Relaxed structures from a DFT study of SiHBr3 adsorbed on Si-terminated TiSi(210) (axes b < c < a)

They can include metastable forms and reference structures, such as a clean host or a free molecule. Learned potentials proposed many of the starting structures, and made any amorphous part.

A slab (Br3HSi33Ti32), relaxed in rev-vdW-DF2 with the first 36 atoms held:
69
Lattice="10.9641 0 0 -4.5495 8.8918 0 0 0 25" pbc="T T F"
Si -0.157 1.901 6
Si 4.657 3.206 6
Si -2.432 6.347 6
Si 2.382 7.652 6
Ti 2.087 3.151 6.142
Ti 6.984 4.295 6.142
Ti -0.188 7.597 6.142
Ti 4.709 8.741 6.142
Ti 1.447 0.019 6.636
Ti 6.344 1.162 6.636
Ti -0.828 4.465 6.636
Ti 4.069 5.608 6.636
Si 3.774 1.107 6.778
Si 8.588 2.413 6.778
Si 1.499 5.553 6.778
Si 6.313 6.859 6.778
Si 8.401 0.67 8.426
Si 2.251 1.975 8.426
Si 6.126 5.116 8.426
Si -0.024 6.421 8.426
Ti -0.319 1.92 8.568
Ti 4.578 3.064 8.568
Ti -2.594 6.366 8.568
Ti 2.303 7.51 8.568
Ti 7.73 3.234 9.062
Ti 1.663 4.377 9.062
Ti 5.455 7.68 9.062
Ti -0.612 8.823 9.062
Si 6.182 1.181 9.204
Si -0.907 4.322 9.204
Si 3.907 5.627 9.204
Si -3.182 8.768 9.204
Si -0.155 0.744 10.852
Si 3.72 3.885 10.852
Si -2.43 5.19 10.852
Si 1.445 8.331 10.852
Ti 8.235 0.688 11.04
Ti 2.17 1.827 11.024
Ti 5.959 5.151 11.028
Ti -0.105 6.269 11.034
Ti 5.321 1.998 11.481
Ti -0.741 3.137 11.512
Ti 3.05 6.456 11.518
Ti -3.025 7.593 11.498
Si 7.631 3.113 11.65
Si 1.517 4.357 11.622
Si -0.761 8.797 11.608
Si 5.352 7.576 11.682
Ti 3.576 3.948 13.347
Ti 1.308 8.394 13.346
Ti -0.228 0.676 13.353
Si 6.126 3.93 13.402
Ti -2.491 5.046 13.404
Si 1.351 2.729 13.5
Si -0.96 7.195 13.472
Si 3.893 8.396 13.533
Ti 2.939 0.818 13.761
Ti 0.668 5.278 13.779
Ti 7.865 1.963 13.925
Ti 5.575 6.343 13.948
Si 5.181 1.877 14.123
Si -3.211 7.706 14.112
Si -0.849 3.16 14.16
Si 2.933 6.321 14.2
H -2.467 5.797 15.056
Si 8.117 4.338 15.777
Br 6.036 5.409 16.491
Br 7.551 2.069 16.57
Br -1.44 4.814 17.497

A slab (Br3HSi33Ti32), relaxed in rev-vdW-DF2 with the first 36 atoms held:
69
Lattice="10.9641 0 0 -4.5495 8.8918 0 0 0 25" pbc="T T F"
Si -0.157 1.901 6
Si 4.657 3.206 6
Si -2.432 6.347 6
Si 2.382 7.652 6
Ti 2.087 3.151 6.142
Ti 6.984 4.295 6.142
Ti -0.188 7.597 6.142
Ti 4.709 8.741 6.142
Ti 1.447 0.019 6.636
Ti 6.344 1.162 6.636
Ti -0.828 4.465 6.636
Ti 4.069 5.608 6.636
Si 3.774 1.107 6.778
Si 8.588 2.413 6.778
Si 1.499 5.553 6.778
Si 6.313 6.859 6.778
Si 8.401 0.67 8.426
Si 2.251 1.975 8.426
Si 6.126 5.116 8.426
Si -0.024 6.421 8.426
Ti -0.319 1.92 8.568
Ti 4.578 3.064 8.568
Ti -2.594 6.366 8.568
Ti 2.303 7.51 8.568
Ti 7.73 3.234 9.062
Ti 1.663 4.377 9.062
Ti 5.455 7.68 9.062
Ti -0.612 8.823 9.062
Si 6.182 1.181 9.204
Si -0.907 4.322 9.204
Si 3.907 5.627 9.204
Si -3.182 8.768 9.204
Si -0.155 0.744 10.852
Si 3.72 3.885 10.852
Si -2.43 5.19 10.852
Si 1.445 8.331 10.852
Ti 8.233 0.683 11.042
Ti 2.161 1.838 11.023
Ti 5.963 5.149 11.027
Ti -0.123 6.277 11.044
Ti 5.333 2.005 11.483
Ti -0.73 3.135 11.487
Ti 3.054 6.457 11.514
Ti -3.014 7.596 11.507
Si 1.516 4.366 11.619
Si -0.763 8.827 11.594
Si 7.652 3.116 11.656
Si 5.357 7.573 11.683
Ti 3.579 3.94 13.346
Ti 1.308 8.394 13.346
Ti -0.199 0.646 13.352
Si 6.137 3.918 13.39
Ti -2.474 5.064 13.417
Si 1.33 2.743 13.504
Si -0.965 7.251 13.459
Si 3.901 8.393 13.542
Ti 2.928 0.837 13.754
Ti 0.623 5.278 13.759
Ti 7.842 1.949 13.936
Ti 5.59 6.337 13.948
Si 5.183 1.875 14.134
Si -0.886 3.118 14.127
Si 2.91 6.315 14.175
Si -3.195 7.692 14.167
H -1.086 5.712 14.478
Si 7.898 4.795 15.827
Br 5.717 5.619 16.524
Br 7.566 2.486 16.59
Br -1.781 5.575 17.541

A slab (Br3HSi33Ti32), relaxed in rev-vdW-DF2 with the first 36 atoms held:
69
Lattice="10.9641 0 0 -4.5495 8.8918 0 0 0 25" pbc="T T F"
Si -0.157 1.901 6
Si 4.657 3.206 6
Si -2.432 6.347 6
Si 2.382 7.652 6
Ti 2.087 3.151 6.142
Ti 6.984 4.295 6.142
Ti -0.188 7.597 6.142
Ti 4.709 8.741 6.142
Ti 1.447 0.019 6.636
Ti 6.344 1.162 6.636
Ti -0.828 4.465 6.636
Ti 4.069 5.608 6.636
Si 3.774 1.107 6.778
Si 8.588 2.413 6.778
Si 1.499 5.553 6.778
Si 6.313 6.859 6.778
Si 8.401 0.67 8.426
Si 2.251 1.975 8.426
Si 6.126 5.116 8.426
Si -0.024 6.421 8.426
Ti -0.319 1.92 8.568
Ti 4.578 3.064 8.568
Ti -2.594 6.366 8.568
Ti 2.303 7.51 8.568
Ti 7.73 3.234 9.062
Ti 1.663 4.377 9.062
Ti 5.455 7.68 9.062
Ti -0.612 8.823 9.062
Si 6.182 1.181 9.204
Si -0.907 4.322 9.204
Si 3.907 5.627 9.204
Si -3.182 8.768 9.204
Si -0.155 0.744 10.852
Si 3.72 3.885 10.852
Si -2.43 5.19 10.852
Si 1.445 8.331 10.852
Ti 8.239 0.675 11.036
Ti 2.162 1.843 11.043
Ti 5.963 5.148 11.006
Ti -0.102 6.27 11.025
Ti 5.324 1.994 11.473
Ti -0.735 3.144 11.5
Ti 3.049 6.452 11.515
Ti -3.025 7.588 11.53
Si 7.642 3.121 11.589
Si -0.764 8.819 11.626
Si 1.51 4.375 11.675
Si 5.364 7.564 11.68
Si 6.128 3.861 13.312
Ti 1.331 8.361 13.336
Ti -0.23 0.665 13.353
Ti 3.584 3.914 13.353
Ti -2.549 5.053 13.384
Si -0.967 7.174 13.386
Si 1.3 2.743 13.537
Si 3.915 8.351 13.549
Ti 7.861 1.895 13.745
Ti 3 0.888 13.842
Ti 0.608 5.306 13.921
Ti 5.616 6.297 13.903
Si 5.299 1.858 14.154
Si -0.957 3.16 14.164
Si 2.96 6.277 14.195
Si -3.196 7.728 14.221
Br 6.957 5.158 15.928
Si -2.249 7.41 16.364
Br 3.151 0.737 16.558
Br -0.299 6.106 16.582
H -2.843 7.313 17.731

A slab (Br3HSi33Ti32), relaxed in rev-vdW-DF2 with the first 36 atoms held:
69
Lattice="10.9641 0 0 -4.5495 8.8918 0 0 0 25" pbc="T T F"
Si -0.157 1.901 6
Si 4.657 3.206 6
Si -2.432 6.347 6
Si 2.382 7.652 6
Ti 2.087 3.151 6.142
Ti 6.984 4.295 6.142
Ti -0.188 7.597 6.142
Ti 4.709 8.741 6.142
Ti 1.447 0.019 6.636
Ti 6.344 1.162 6.636
Ti -0.828 4.465 6.636
Ti 4.069 5.608 6.636
Si 3.774 1.107 6.778
Si 8.588 2.413 6.778
Si 1.499 5.553 6.778
Si 6.313 6.859 6.778
Si 8.401 0.67 8.426
Si 2.251 1.975 8.426
Si 6.126 5.116 8.426
Si -0.024 6.421 8.426
Ti -0.319 1.92 8.568
Ti 4.578 3.064 8.568
Ti -2.594 6.366 8.568
Ti 2.303 7.51 8.568
Ti 7.73 3.234 9.062
Ti 1.663 4.377 9.062
Ti 5.455 7.68 9.062
Ti -0.612 8.823 9.062
Si 6.182 1.181 9.204
Si -0.907 4.322 9.204
Si 3.907 5.627 9.204
Si -3.182 8.768 9.204
Si -0.155 0.744 10.852
Si 3.72 3.885 10.852
Si -2.43 5.19 10.852
Si 1.445 8.331 10.852
Ti 8.224 0.689 11.028
Ti 2.176 1.82 11.033
Ti 5.967 5.132 11.043
Ti -0.095 6.264 11.024
Ti 5.326 2.004 11.501
Ti -0.729 3.141 11.477
Ti 3.028 6.457 11.521
Ti -3.024 7.588 11.505
Si 1.517 4.349 11.637
Si 5.346 7.579 11.623
Si -0.75 8.788 11.618
Si 7.645 3.112 11.688
Ti 3.602 3.847 13.336
Ti -2.481 5.084 13.345
Ti -0.182 0.619 13.351
Ti 1.294 8.373 13.422
Si 1.319 2.713 13.5
Si 6.181 3.933 13.498
Si -0.96 7.152 13.455
Si 3.925 8.388 13.498
Ti 2.933 0.826 13.753
Ti 5.671 6.374 13.765
Ti 0.667 5.247 13.867
Si 5.178 1.88 14.136
Ti 7.856 1.933 14.06
Si -0.903 3.179 14.098
Si 3.112 6.201 14.127
Si -3.159 7.631 14.201
H 1 8.511 15.393
Si 1.803 7.21 15.764
Br 7.774 2.13 16.474
Br 0.25 5.657 16.52
Br 2.959 7.609 17.633

A slab (Br3HSi33Ti32), relaxed in rev-vdW-DF2 with the first 36 atoms held:
69
Lattice="10.9641 0 0 -4.5495 8.8918 0 0 0 25" pbc="T T F"
Si -0.157 1.901 6
Si 4.657 3.206 6
Si -2.432 6.347 6
Si 2.382 7.652 6
Ti 2.087 3.151 6.142
Ti 6.984 4.295 6.142
Ti -0.188 7.597 6.142
Ti 4.709 8.741 6.142
Ti 1.447 0.019 6.636
Ti 6.344 1.162 6.636
Ti -0.828 4.465 6.636
Ti 4.069 5.608 6.636
Si 3.774 1.107 6.778
Si 8.588 2.413 6.778
Si 1.499 5.553 6.778
Si 6.313 6.859 6.778
Si 8.401 0.67 8.426
Si 2.251 1.975 8.426
Si 6.126 5.116 8.426
Si -0.024 6.421 8.426
Ti -0.319 1.92 8.568
Ti 4.578 3.064 8.568
Ti -2.594 6.366 8.568
Ti 2.303 7.51 8.568
Ti 7.73 3.234 9.062
Ti 1.663 4.377 9.062
Ti 5.455 7.68 9.062
Ti -0.612 8.823 9.062
Si 6.182 1.181 9.204
Si -0.907 4.322 9.204
Si 3.907 5.627 9.204
Si -3.182 8.768 9.204
Si -0.155 0.744 10.852
Si 3.72 3.885 10.852
Si -2.43 5.19 10.852
Si 1.445 8.331 10.852
Ti 8.229 0.694 11.031
Ti 2.189 1.811 10.992
Ti 5.953 5.139 11.033
Ti -0.115 6.282 11.019
Ti 5.314 1.994 11.504
Ti -0.744 3.156 11.508
Ti 3.051 6.462 11.49
Ti -3.015 7.581 11.472
Si 7.611 3.126 11.623
Si 1.525 4.378 11.597
Si 5.355 7.586 11.626
Si -0.762 8.798 11.674
Si 1.306 2.704 13.274
Ti -2.47 5.022 13.339
Ti -0.158 0.605 13.44
Ti 1.33 8.361 13.351
Ti 3.554 3.915 13.452
Si 6.162 3.888 13.524
Si -0.95 7.145 13.534
Si 3.923 8.369 13.536
Ti 7.822 1.887 13.771
Ti 0.649 5.217 13.8
Ti 5.546 6.312 13.75
Ti 2.847 0.783 13.894
Si 2.938 6.313 14.114
Si -3.214 7.439 14.08
Si 5.206 1.795 14.168
Si -0.956 3.128 14.184
H 0.788 5.512 15.675
Br 1.239 1.014 15.939
Si 0.978 3.918 15.93
Br 3.215 3.889 16.59
Br -0.172 3.829 17.866
